Relaxed point defects in TaHf3AlSn3Ni4 (P-42m)

Each is one defect in a periodic cell, named by the atoms that it adds and removes. Nearby atoms may have rearranged, and its site needn't be the most stable one. Unless it was free, the lattice is the bulk crystal's, which may come from another functional.

One Ni vacancy (Al6Hf18Ni23Sn18Ta6), relaxed in r2SCAN:
71
Lattice="-5.9982 -5.9982 5.9963 -5.9982 5.9982 5.9963 5.9982 0 -23.9853" pbc="T T T"
Sn 0.018 -3.028 -17.98
Ta 0.002 -0.005 -17.989
Sn 3.004 -0.016 -17.991
Sn 0.001 3.007 -17.987
Ni -1.437 -1.467 -16.495
Ni 1.451 1.445 -16.505
Ni -1.45 4.543 -16.501
Hf 0.072 -3.078 -15.047
Sn -2.973 -3.003 -14.99
Hf -2.994 -0.008 -14.992
Al 0.002 -0.033 -14.99
Hf 3.003 0.018 -14.99
Sn -2.998 2.995 -14.967
Hf -0.002 2.971 -14.991
Ni -1.446 -4.55 -13.487
Ni 1.444 -1.45 -13.483
Ni -1.453 1.445 -13.478
Hf -3 -3.005 -11.995
Sn -0.005 -2.993 -12.013
Sn -3.025 0.014 -11.985
Ta -0.004 0.001 -11.994
Sn 2.996 0.003 -11.994
Sn -0.017 3.004 -11.996
Ta -5.956 0.038 -11.935
Hf -3.043 2.953 -11.931
Ni -1.463 -1.44 -10.504
Ni 1.443 1.453 -10.507
Ni -1.442 4.558 -10.506
Hf -3.075 0.074 -9.053
Sn -3.002 -2.968 -8.996
Hf -0.004 -2.993 -9.004
Al -6.035 -0.041 -8.98
Al -0.029 0.005 -8.995
Sn -2.978 3.024 -8.984
Ni -4.551 -1.445 -7.492
Ni -1.451 1.447 -7.487
Hf -3.008 -2.996 -5.997
Ta -5.996 0.004 -5.989
Sn -2.999 0.001 -6.019
Ta -0.001 0.003 -5.994
Hf -2.999 3.003 -5.993
Ni -1.45 -1.445 -4.509
Ni -4.548 1.454 -4.514
Hf -5.989 -2.992 -2.997
Sn -2.993 -2.998 -2.995
Al -5.996 0.007 -2.997
Hf -2.998 0.003 -3.003
Al 0.004 0 -2.981
Sn -2.999 2.999 -2.996
Ni -4.543 -1.446 -1.484
Ni -1.444 1.438 -1.483
Ni -7.45 1.459 -1.489
Ni -4.551 4.551 -1.49
Sn -5.997 -3 0.001
Hf -2.998 -3.002 0.01
Ta -5.997 0.003 0
Sn -2.985 -0.002 0.002
Sn -5.999 3.001 -0.001
Hf -2.996 2.996 0.001
Ni -4.546 -4.552 1.493
Ni -7.448 -1.447 1.488
Ni -4.545 1.449 1.488
Hf -5.998 -2.999 3
Hf -9.007 0.002 2.998
Al -6.003 -0.002 3
Hf -3.016 -0.005 2.999
Hf -5.989 2.999 2.999
Ni -4.546 -1.457 4.514
Ni -7.445 1.449 4.512
Ni -4.553 4.548 4.512
Sn -8.993 -0.006 6
